Relaxed point defects in BeSe (P63mc)

Each is one defect in a periodic cell, named by the atoms that it adds and removes. Nearby atoms may have rearranged, and its site needn't be the most stable one. Unless it was free, the lattice is the bulk crystal's, which may come from another functional.

Ag in place of one Be atom (AgBe53Se54, charge -1), relaxed in r2SCAN:
108
Lattice="1.8197 -3.1517 12.0094 9.0983 -9.4552 0 10.9179 6.3035 -6.0047" pbc="T T T"
Se 18.203 -4.194 -3.759
Se 16.386 -1.055 -3.765
Se 12.744 -1.04 -3.766
Se 10.927 2.11 -3.765
Se 14.567 2.101 -3.763
Be 16.39 -5.244 -3.008
Be 10.933 -2.085 -2.989
Be 14.57 -2.091 -3.006
Be 9.11 1.06 -3.001
Be 12.748 1.058 -3.009
Be 10.925 4.215 -3
Be 18.197 -2.1 -2.947
Se 2.052 0.92 -0.85
Se 12.729 -5.251 -0.76
Se 16.375 -5.25 -0.764
Se 9.104 -4.99 -0.847
Se 14.557 -2.1 -0.759
Se 7.258 -2.048 -0.753
Se 10.951 -2.044 -0.75
Se 5.512 1.075 -0.756
Se 9.119 1.065 -0.76
Se 12.756 1.07 -0.769
Se 18.175 -2.11 -0.712
Se 10.923 4.217 -0.75
Ag 9.096 -7.359 0.025
Be 12.774 -7.368 -0.01
Be 7.287 -4.155 -0.014
Be 14.546 -4.206 -0.007
Be 18.185 -4.203 0.011
Be 10.918 -4.15 -0.013
Be 1.867 -1.071 -0.009
Be 16.369 -1.056 0.019
Be 5.454 -1.023 0
Be 9.104 -1.037 -0.004
Be 12.757 -1.02 0.002
Be 7.31 2.111 0.004
Be 10.934 2.11 -0.009
Se 12.728 -7.355 2.247
Se 7.286 -4.206 2.241
Se 10.907 -4.201 2.242
Se 14.547 -4.203 2.239
Se 18.177 -4.202 2.236
Se 9.096 -1.057 2.24
Se 12.738 -1.051 2.247
Se 1.824 -1.04 2.248
Se 5.455 -1.047 2.247
Se 7.283 2.102 2.247
Se 10.917 2.078 2.222
Se 16.372 -1.055 2.257
Se 9.101 -7.352 2.517
Be 5.47 -5.259 2.995
Be 12.722 -5.253 2.994
Be 16.365 -5.252 3.007
Be 19.977 -5.283 2.993
Be 3.632 -2.096 3.006
Be 7.274 -2.113 2.995
Be 10.917 -2.11 3.001
Be 14.553 -2.105 3.007
Be 9.097 1.038 3.004
Be 5.451 1.059 2.996
Be 12.739 1.05 3.004
Be 10.919 -8.405 3.071
Be 9.097 -5.249 3.061
Se 14.554 -8.403 5.238
Se 19.79 -5.397 5.157
Se 5.468 -5.264 5.245
Se 12.709 -5.253 5.243
Se 16.314 -5.256 5.248
Se 7.269 -2.116 5.241
Se 10.92 -2.098 5.248
Se 14.555 -2.101 5.249
Se 9.067 0.997 5.246
Se 12.742 1.064 5.245
Se 10.937 -8.417 5.311
Se 9.093 -5.222 5.3
Se 3.642 -2.097 5.254
Be 16.37 -7.359 6
Be 9.092 -7.347 6.012
Be 12.75 -7.349 6.018
Be 3.657 -4.203 5.996
Be 7.268 -4.199 6.028
Be 10.914 -4.189 6.027
Be 14.52 -4.204 5.999
Be 18.16 -4.239 5.989
Be 9.084 -1.076 6.005
Be 16.409 -1.083 5.999
Be 5.466 -1.043 5.997
Be 12.74 -1.032 5.997
Be 10.877 2.07 5.994
Be 10.926 -10.509 6.063
Se 9.081 -7.337 8.243
Se 12.759 -7.329 8.243
Se 16.384 -7.347 8.248
Se 3.643 -4.223 8.229
Se 5.479 -1.033 8.229
Se 9.108 -1.049 8.25
Se 10.919 -10.508 8.298
Se 7.269 -4.192 8.266
Se 10.924 -4.194 8.266
Be 7.28 -8.41 9.014
Be 10.921 -8.354 8.998
Be 14.563 -8.396 9.009
Be 5.456 -5.26 9.02
Be 9.092 -5.242 9.018
Be 3.684 -2.124 8.994
Be 7.286 -2.088 9.013
Se 7.302 -8.429 11.252
Se 5.49 -5.303 11.258
